Relaxed structures: P6/mmm SrPd5(10-10) on R-3m KNdS2(10-14)

6 cells of SrPd5(10-10) on 4 of KNdS2(10-14), with [0001] along [20-2-1]; the film is strained by +3.3% and −0.5% in the plane and −1.0% along its normal. The learned potential PET-MAD placed the film on the substrate, for up to three pairs of terminations. DFT then relaxed up to 6 Å on each side of the interface, with the rest of the substrate held and the rest of the film rigid, and the same atoms of each slab alone.

The interface (24 K, 24 Nd, 90 Pd, 48 S and 18 Sr atoms), relaxed in r2SCAN+rVV10:
204
Lattice="0 8.7373 0 -16.6884 0 0 0 0 43.2" pbc="T T F"
S -16.686 1.05 6.746
S -12.514 1.05 6.746
S -8.342 1.05 6.746
S -4.17 1.05 6.746
K -14.599 7.376 6.804
K -10.427 7.376 6.804
K -6.254 7.376 6.804
K -2.082 7.376 6.804
Nd -14.603 2.894 7.004
Nd -10.431 2.894 7.004
Nd -6.259 2.894 7.004
Nd -2.087 2.894 7.004
S -12.516 4.919 7.044
S -8.344 4.919 7.044
S -4.171 4.919 7.044
S 0.001 4.919 7.044
S -14.603 3.065 9.815
S -10.431 3.065 9.815
S -6.259 3.065 9.815
S -2.087 3.065 9.815
K -12.517 0.676 9.928
K -8.345 0.676 9.928
K -4.173 0.676 9.928
K -0.001 0.676 9.928
Nd -12.518 5.086 9.914
Nd -8.346 5.086 9.914
Nd -4.174 5.086 9.914
Nd -0.002 5.086 9.914
S -14.606 7.044 10.073
S -10.434 7.044 10.073
S -6.262 7.044 10.073
S -2.09 7.044 10.073
S -12.516 5.183 12.848
S -8.344 5.183 12.848
S -4.172 5.183 12.848
S 0 5.183 12.848
K -14.602 2.761 13.005
K -10.43 2.761 13.005
K -6.258 2.761 13.005
K -2.086 2.761 13.005
Nd -14.602 7.129 13.005
Nd -10.43 7.129 13.005
Nd -6.258 7.129 13.005
Nd -2.086 7.129 13.005
S -12.516 0.339 13.163
S -8.344 0.339 13.163
S -4.172 0.339 13.163
S 0 0.339 13.163
S -14.602 7.175 15.863
S -10.43 7.175 15.863
S -6.258 7.175 15.863
S -2.086 7.175 15.863
Nd -12.516 0.384 16.02
Nd -8.344 0.384 16.02
Nd -4.172 0.384 16.02
Nd 0 0.384 16.02
K -12.516 4.753 16.02
K -8.344 4.753 16.02
K -4.172 4.753 16.02
K 0 4.753 16.02
S -14.602 2.331 16.177
S -10.43 2.331 16.177
S -6.258 2.331 16.177
S -2.086 2.331 16.177
S -4.182 0.462 18.848
S -12.503 0.437 18.881
S -0.022 0.441 18.877
S -8.332 0.456 18.85
Nd -10.434 2.397 19.047
Nd -6.262 2.449 18.998
Nd -2.084 2.409 19.044
K -6.261 6.792 19.037
Nd -14.604 2.383 19.052
K -14.6 6.738 19.052
K -10.46 6.758 19.112
K -2.065 6.764 19.098
S -8.356 4.397 19.205
S -4.165 4.401 19.191
S -12.506 4.306 19.328
S -0.013 4.324 19.325
S -14.633 2.212 21.836
S -6.254 2.491 21.778
K -8.191 0.116 21.887
K -4.303 0.136 21.867
S -10.341 2.324 21.897
S -2.171 2.37 21.905
Nd -4.245 4.42 22.043
Nd -8.268 4.406 22.063
S -14.56 6.126 22.095
K -12.443 8.623 22.098
K -0.126 8.668 22.069
Nd -12.506 4.154 22.26
Nd -0.008 4.22 22.252
S -10.439 6.192 22.474
S -2.107 6.238 22.488
S -6.254 6.406 22.561
Pd -9.313 2.604 24.097
Pd -3.298 2.588 24.089
Pd -14.598 2.674 24.148
Pd -3.663 7.045 24.142
Pd -14.837 7.068 24.167
Pd -9.009 7.064 24.172
Pd -1.993 4.932 24.637
Pd -10.639 4.926 24.671
Pd -10.54 0.413 24.936
Pd -2.112 0.375 24.937
Pd -6.319 6.977 24.919
Pd -13.352 0.413 25.047
Pd -7.803 0.554 25.02
Pd -4.857 0.567 25.001
Pd -7.886 4.714 25.005
Pd -4.769 4.684 24.985
Pd -13.361 4.95 24.989
Pd -15.989 0.517 25.073
Pd -15.972 4.824 25.057
Pd -11.95 2.679 25.365
Pd -0.786 2.67 25.476
Pd -6.34 2.665 25.704
Pd -11.88 7.032 25.745
Pd -0.675 7.023 25.688
Sr -3.588 6.988 27.138
Pd -6.325 0.337 27.172
Pd -11.886 0.546 27.216
Pd -0.781 0.509 27.224
Sr -14.659 2.632 27.222
Sr -9.186 2.614 27.189
Sr -3.508 2.606 27.193
Pd -11.818 4.736 27.154
Pd -0.882 4.77 27.165
Pd -6.324 4.923 27.152
Sr -9.048 6.991 27.165
Sr -14.653 7.027 27.259
Pd -6.339 2.642 28.642
Pd -11.861 6.994 28.642
Pd -0.788 6.992 28.658
Pd -11.902 2.649 28.791
Pd -0.755 2.65 28.756
Pd -6.322 6.997 28.78
Pd -16.066 0.454 29.479
Pd -13.283 0.453 29.482
Pd -10.503 0.454 29.479
Pd -7.72 0.453 29.482
Pd -4.94 0.454 29.479
Pd -2.158 0.453 29.482
Pd -16.066 4.823 29.479
Pd -13.283 4.821 29.482
Pd -10.503 4.823 29.479
Pd -7.72 4.821 29.482
Pd -4.94 4.823 29.479
Pd -2.158 4.821 29.482
Pd -14.677 2.639 30.249
Pd -9.114 2.639 30.249
Pd -3.551 2.639 30.249
Pd -14.677 7.007 30.249
Pd -9.114 7.007 30.249
Pd -3.551 7.007 30.249
Pd -14.674 0.454 31.772
Pd -9.111 0.454 31.772
Pd -3.548 0.454 31.772
Sr -11.895 2.648 31.769
Sr -6.332 2.648 31.769
Sr -0.769 2.648 31.769
Pd -14.674 4.823 31.772
Pd -9.111 4.823 31.772
Pd -3.548 4.823 31.772
Sr -11.895 7.016 31.769
Sr -6.332 7.016 31.769
Sr -0.769 7.016 31.769
Pd -14.677 2.639 33.262
Pd -9.114 2.639 33.262
Pd -3.552 2.639 33.262
Pd -14.677 7.007 33.262
Pd -9.114 7.007 33.262
Pd -3.552 7.007 33.262
Pd -16.062 0.454 34.082
Pd -13.287 0.455 34.084
Pd -10.499 0.454 34.082
Pd -7.724 0.455 34.084
Pd -4.936 0.454 34.082
Pd -2.161 0.455 34.084
Pd -16.062 4.823 34.082
Pd -13.287 4.824 34.084
Pd -10.499 4.823 34.082
Pd -7.724 4.824 34.084
Pd -4.936 4.823 34.082
Pd -2.161 4.824 34.084
Pd -11.893 2.639 34.851
Pd -6.33 2.639 34.851
Pd -0.767 2.639 34.851
Pd -11.893 7.008 34.851
Pd -6.33 7.008 34.851
Pd -0.767 7.008 34.851
Sr -14.672 2.642 36.203
Sr -9.109 2.642 36.203
Sr -3.547 2.642 36.203
Sr -14.672 7.011 36.203
Sr -9.109 7.011 36.203
Sr -3.547 7.011 36.203
Pd -11.895 0.456 36.386
Pd -6.332 0.456 36.386
Pd -0.769 0.456 36.386
Pd -11.895 4.824 36.386
Pd -6.332 4.824 36.386
Pd -0.769 4.824 36.386

The strained slab of P6/mmm SrPd5(10-10) alone (90 Pd and 18 Sr atoms), relaxed in r2SCAN+rVV10:
108
Lattice="0 8.7373 0 -16.6884 0 0 0 0 25.6" pbc="T T F"
Pd -14.68 2.659 6.799
Pd -9.117 2.659 6.799
Pd -3.555 2.659 6.799
Pd -14.68 7.028 6.799
Pd -9.117 7.028 6.799
Pd -3.555 7.028 6.799
Pd -16.04 0.475 7.38
Pd -13.321 0.475 7.381
Pd -10.477 0.475 7.38
Pd -7.758 0.475 7.381
Pd -4.914 0.475 7.38
Pd -2.196 0.475 7.381
Pd -16.04 4.844 7.38
Pd -13.321 4.844 7.381
Pd -10.477 4.844 7.38
Pd -7.758 4.844 7.381
Pd -4.914 4.844 7.38
Pd -2.196 4.844 7.381
Pd -11.898 2.66 7.973
Pd -6.336 2.66 7.973
Pd -0.773 2.66 7.973
Pd -11.898 7.028 7.973
Pd -6.336 7.028 7.973
Pd -0.773 7.028 7.973
Pd -11.898 0.476 9.632
Pd -6.335 0.476 9.632
Pd -0.772 0.476 9.632
Pd -11.898 4.844 9.632
Pd -6.335 4.844 9.632
Pd -0.772 4.844 9.632
Sr -14.68 2.664 9.668
Sr -9.117 2.664 9.668
Sr -3.555 2.664 9.668
Sr -14.68 7.033 9.668
Sr -9.117 7.033 9.668
Sr -3.555 7.033 9.668
Pd -11.899 2.66 11.164
Pd -6.336 2.66 11.164
Pd -0.773 2.66 11.164
Pd -11.899 7.029 11.164
Pd -6.336 7.029 11.164
Pd -0.773 7.029 11.164
Pd -16.07 0.477 11.927
Pd -13.287 0.475 11.93
Pd -10.507 0.477 11.927
Pd -7.724 0.475 11.93
Pd -4.944 0.477 11.927
Pd -2.162 0.475 11.93
Pd -16.07 4.845 11.927
Pd -13.287 4.844 11.93
Pd -10.507 4.845 11.927
Pd -7.724 4.844 11.93
Pd -4.944 4.845 11.927
Pd -2.162 4.844 11.93
Pd -14.68 2.661 12.697
Pd -9.118 2.661 12.697
Pd -3.555 2.661 12.697
Pd -14.68 7.03 12.697
Pd -9.118 7.03 12.697
Pd -3.555 7.03 12.697
Pd -14.678 0.477 14.22
Pd -9.115 0.477 14.22
Pd -3.552 0.477 14.22
Sr -11.899 2.67 14.216
Sr -6.336 2.67 14.216
Sr -0.773 2.67 14.216
Pd -14.678 4.846 14.22
Pd -9.115 4.846 14.22
Pd -3.552 4.846 14.22
Sr -11.899 7.039 14.216
Sr -6.336 7.039 14.216
Sr -0.773 7.039 14.216
Pd -14.681 2.661 15.709
Pd -9.118 2.661 15.709
Pd -3.555 2.661 15.709
Pd -14.681 7.03 15.709
Pd -9.118 7.03 15.709
Pd -3.555 7.03 15.709
Pd -16.066 0.477 16.53
Pd -13.291 0.478 16.531
Pd -10.503 0.477 16.53
Pd -7.728 0.478 16.531
Pd -4.94 0.477 16.53
Pd -2.165 0.478 16.531
Pd -16.066 4.846 16.53
Pd -13.291 4.846 16.531
Pd -10.503 4.846 16.53
Pd -7.728 4.846 16.531
Pd -4.94 4.846 16.53
Pd -2.165 4.846 16.531
Pd -11.897 2.662 17.299
Pd -6.334 2.662 17.299
Pd -0.771 2.662 17.299
Pd -11.897 7.03 17.299
Pd -6.334 7.03 17.299
Pd -0.771 7.03 17.299
Sr -14.676 2.664 18.65
Sr -9.113 2.664 18.65
Sr -3.55 2.664 18.65
Sr -14.676 7.033 18.65
Sr -9.113 7.033 18.65
Sr -3.55 7.033 18.65
Pd -11.898 0.478 18.833
Pd -6.336 0.478 18.833
Pd -0.773 0.478 18.833
Pd -11.898 4.847 18.833
Pd -6.336 4.847 18.833
Pd -0.773 4.847 18.833

The interface (24 K, 24 Nd, 90 Pd, 48 S and 18 Sr atoms), relaxed in r2SCAN+rVV10:
204
Lattice="0 8.7373 0 -16.6884 0 0 0 0 43.2" pbc="T T F"
S -16.686 1.05 6.588
S -12.514 1.05 6.588
S -8.342 1.05 6.588
S -4.17 1.05 6.588
K -14.599 7.376 6.646
K -10.427 7.376 6.646
K -6.254 7.376 6.646
K -2.082 7.376 6.646
Nd -14.603 2.894 6.846
Nd -10.431 2.894 6.846
Nd -6.259 2.894 6.846
Nd -2.087 2.894 6.846
S -12.516 4.919 6.886
S -8.344 4.919 6.886
S -4.171 4.919 6.886
S 0.001 4.919 6.886
S -14.603 3.065 9.656
S -10.431 3.065 9.656
S -6.259 3.065 9.656
S -2.087 3.065 9.656
K -12.517 0.676 9.77
K -8.345 0.676 9.77
K -4.173 0.676 9.77
K -0.001 0.676 9.77
Nd -12.518 5.086 9.756
Nd -8.346 5.086 9.756
Nd -4.174 5.086 9.756
Nd -0.002 5.086 9.756
S -14.606 7.044 9.915
S -10.434 7.044 9.915
S -6.262 7.044 9.915
S -2.09 7.044 9.915
S -12.516 5.183 12.69
S -8.344 5.183 12.69
S -4.172 5.183 12.69
S 0 5.183 12.69
K -14.602 2.761 12.847
K -10.43 2.761 12.847
K -6.258 2.761 12.847
K -2.086 2.761 12.847
Nd -14.602 7.129 12.847
Nd -10.43 7.129 12.847
Nd -6.258 7.129 12.847
Nd -2.086 7.129 12.847
S -12.516 0.339 13.004
S -8.344 0.339 13.004
S -4.172 0.339 13.004
S 0 0.339 13.004
S -14.602 7.175 15.704
S -10.43 7.175 15.704
S -6.258 7.175 15.704
S -2.086 7.175 15.704
Nd -12.516 0.384 15.861
Nd -8.344 0.384 15.861
Nd -4.172 0.384 15.861
Nd 0 0.384 15.861
K -12.516 4.753 15.861
K -8.344 4.753 15.861
K -4.172 4.753 15.861
K 0 4.753 15.861
S -14.602 2.331 16.018
S -10.43 2.331 16.018
S -6.258 2.331 16.018
S -2.086 2.331 16.018
S -16.684 0.438 18.693
S -12.522 0.444 18.705
S -4.159 0.444 18.702
S -8.339 0.463 18.71
Nd -14.586 2.37 18.878
Nd -10.419 2.413 18.903
Nd -6.259 2.413 18.904
Nd -2.094 2.372 18.878
S -16.683 4.347 18.95
K -10.41 6.748 18.872
K -6.269 6.747 18.869
K -14.583 6.774 18.865
K -2.095 6.774 18.861
S -12.566 4.336 19.016
S -4.114 4.339 19.015
S -8.338 4.317 19.062
Nd -16.684 4.455 21.663
K -16.685 8.705 21.665
K -12.61 0.032 21.768
K -4.061 0.02 21.751
K -8.328 0.085 21.792
S -14.687 2.476 21.84
S -10.535 2.459 21.753
S -6.127 2.459 21.759
S -1.99 2.473 21.825
Nd -12.632 4.47 21.831
Nd -4.036 4.47 21.829
Nd -8.333 4.454 22
S -10.495 6.342 21.963
S -6.173 6.343 21.96
S -14.697 6.435 22.198
S -1.976 6.438 22.191
Pd -14.053 3.423 24.133
Pd -2.552 3.411 24.118
Pd -2.547 7.682 24.25
Pd -14.094 7.67 24.253
Pd -8.3 3.557 24.454
Pd -8.31 7.781 24.494
Sr -16.618 1.416 24.643
Sr -10.985 1.463 24.629
Sr -5.576 1.46 24.632
Sr -16.677 5.894 24.732
Sr -11.026 5.869 24.801
Sr -5.649 5.87 24.799
Pd -13.816 1.227 25.818
Pd -2.714 1.23 25.831
Pd -13.901 5.576 25.894
Pd -2.797 5.574 25.864
Pd -8.27 1.3 25.954
Pd -8.346 5.656 26.103
Pd -4.122 3.424 26.584
Pd -12.483 3.461 26.574
Pd -1.354 3.462 26.639
Pd -4.11 7.842 26.648
Pd -15.249 3.415 26.659
Pd -15.244 7.849 26.73
Pd -12.512 7.807 26.662
Pd -1.379 7.805 26.734
Pd -9.709 3.454 26.767
Pd -6.899 3.49 26.766
Pd -9.702 7.888 26.794
Pd -6.92 7.853 26.802
Pd -11.166 1.288 27.575
Pd -5.513 1.288 27.582
Pd -0.007 1.275 27.572
Pd -16.61 5.626 27.605
Pd -11.089 5.644 27.661
Pd -5.454 5.644 27.654
Sr -13.899 1.283 28.983
Sr -8.319 1.297 29.039
Sr -2.745 1.283 28.986
Pd -16.654 3.447 29.021
Pd -11.145 3.444 29.035
Pd -5.468 3.447 29.036
Sr -13.868 5.64 29.009
Sr -2.711 5.638 29
Pd -16.651 7.832 29.036
Pd -5.479 7.849 29.04
Pd -11.13 7.852 29.041
Sr -8.291 5.655 29.088
Pd -16.65 1.274 30.562
Pd -11.087 1.274 30.562
Pd -5.524 1.274 30.562
Pd -16.65 5.643 30.562
Pd -11.087 5.643 30.562
Pd -5.524 5.643 30.562
Pd -15.258 3.459 31.33
Pd -12.476 3.457 31.333
Pd -9.695 3.459 31.33
Pd -6.913 3.457 31.333
Pd -4.132 3.459 31.33
Pd -1.35 3.457 31.333
Pd -15.258 7.828 31.33
Pd -12.476 7.826 31.333
Pd -9.695 7.828 31.33
Pd -6.913 7.826 31.333
Pd -4.132 7.828 31.33
Pd -1.35 7.826 31.333
Pd -13.871 1.274 32.094
Pd -8.308 1.274 32.094
Pd -2.746 1.274 32.094
Pd -13.871 5.643 32.094
Pd -8.308 5.643 32.094
Pd -2.746 5.643 32.094
Sr -16.652 1.278 33.6
Sr -11.089 1.278 33.6
Sr -5.526 1.278 33.6
Pd -13.866 3.458 33.622
Pd -8.303 3.458 33.622
Pd -2.74 3.458 33.622
Sr -16.652 5.647 33.6
Sr -11.089 5.647 33.6
Sr -5.526 5.647 33.6
Pd -13.866 7.827 33.622
Pd -8.303 7.827 33.622
Pd -2.74 7.827 33.622
Pd -13.865 1.274 35.293
Pd -8.302 1.274 35.293
Pd -2.739 1.274 35.293
Pd -13.865 5.642 35.293
Pd -8.302 5.642 35.293
Pd -2.739 5.642 35.293
Pd -15.287 3.457 35.888
Pd -12.447 3.457 35.891
Pd -9.724 3.457 35.888
Pd -6.884 3.457 35.891
Pd -4.162 3.457 35.888
Pd -1.321 3.457 35.891
Pd -15.287 7.826 35.888
Pd -12.447 7.826 35.891
Pd -9.724 7.826 35.888
Pd -6.884 7.826 35.891
Pd -4.162 7.826 35.888
Pd -1.321 7.826 35.891
Pd -16.65 1.272 36.488
Pd -11.087 1.272 36.488
Pd -5.524 1.272 36.488
Pd -16.65 5.641 36.488
Pd -11.087 5.641 36.488
Pd -5.524 5.641 36.488

The strained slab of P6/mmm SrPd5(10-10) alone (90 Pd and 18 Sr atoms), relaxed in r2SCAN+rVV10:
108
Lattice="0 8.7373 0 -16.6884 0 0 0 0 25.6" pbc="T T F"
Pd -13.843 3.619 6.748
Pd -8.28 3.619 6.748
Pd -2.717 3.619 6.748
Pd -13.843 7.987 6.748
Pd -8.28 7.987 6.748
Pd -2.717 7.987 6.748
Sr -16.623 1.435 6.977
Sr -11.06 1.435 6.977
Sr -5.497 1.435 6.977
Sr -16.623 5.804 6.977
Sr -11.06 5.804 6.977
Sr -5.497 5.804 6.977
Pd -13.842 1.435 8.286
Pd -8.279 1.435 8.286
Pd -2.716 1.435 8.286
Pd -13.842 5.803 8.286
Pd -8.279 5.803 8.286
Pd -2.716 5.803 8.286
Pd -15.23 3.619 9.067
Pd -12.452 3.619 9.066
Pd -9.667 3.619 9.067
Pd -6.89 3.619 9.066
Pd -4.104 3.619 9.067
Pd -1.327 3.619 9.066
Pd -15.23 7.987 9.067
Pd -12.452 7.987 9.066
Pd -9.667 7.987 9.067
Pd -6.89 7.987 9.066
Pd -4.104 7.987 9.067
Pd -1.327 7.987 9.066
Pd -16.624 1.434 9.922
Pd -11.061 1.434 9.922
Pd -5.498 1.434 9.922
Pd -16.624 5.803 9.922
Pd -11.061 5.803 9.922
Pd -5.498 5.803 9.922
Sr -13.842 1.436 11.377
Sr -8.28 1.436 11.377
Sr -2.717 1.436 11.377
Pd -16.624 3.619 11.379
Pd -11.061 3.619 11.379
Pd -5.498 3.619 11.379
Sr -13.842 5.804 11.377
Sr -8.28 5.804 11.377
Sr -2.717 5.804 11.377
Pd -16.624 7.987 11.379
Pd -11.061 7.987 11.379
Pd -5.498 7.987 11.379
Pd -16.625 1.434 12.906
Pd -11.062 1.434 12.906
Pd -5.499 1.434 12.906
Pd -16.625 5.803 12.906
Pd -11.062 5.803 12.906
Pd -5.499 5.803 12.906
Pd -15.233 3.619 13.675
Pd -12.45 3.617 13.678
Pd -9.67 3.619 13.675
Pd -6.888 3.617 13.678
Pd -4.107 3.619 13.675
Pd -1.325 3.617 13.678
Pd -15.233 7.987 13.675
Pd -12.45 7.986 13.678
Pd -9.67 7.987 13.675
Pd -6.888 7.986 13.678
Pd -4.107 7.987 13.675
Pd -1.325 7.986 13.678
Pd -13.846 1.434 14.438
Pd -8.283 1.434 14.438
Pd -2.72 1.434 14.438
Pd -13.846 5.802 14.438
Pd -8.283 5.802 14.438
Pd -2.72 5.802 14.438
Sr -16.627 1.438 15.944
Sr -11.064 1.438 15.944
Sr -5.501 1.438 15.944
Sr -16.627 5.807 15.944
Sr -11.064 5.807 15.944
Sr -5.501 5.807 15.944
Pd -13.84 3.618 15.966
Pd -8.278 3.618 15.966
Pd -2.715 3.618 15.966
Pd -13.84 7.987 15.966
Pd -8.278 7.987 15.966
Pd -2.715 7.987 15.966
Pd -13.84 1.433 17.637
Pd -8.277 1.433 17.637
Pd -2.714 1.433 17.637
Pd -13.84 5.802 17.637
Pd -8.277 5.802 17.637
Pd -2.714 5.802 17.637
Pd -15.262 3.617 18.232
Pd -12.422 3.617 18.235
Pd -9.699 3.617 18.232
Pd -6.859 3.617 18.235
Pd -4.136 3.617 18.232
Pd -1.296 3.617 18.235
Pd -15.262 7.986 18.232
Pd -12.422 7.986 18.235
Pd -9.699 7.986 18.232
Pd -6.859 7.986 18.235
Pd -4.136 7.986 18.232
Pd -1.296 7.986 18.235
Pd -16.625 1.432 18.832
Pd -11.062 1.432 18.832
Pd -5.499 1.432 18.832
Pd -16.625 5.801 18.832
Pd -11.062 5.801 18.832
Pd -5.499 5.801 18.832
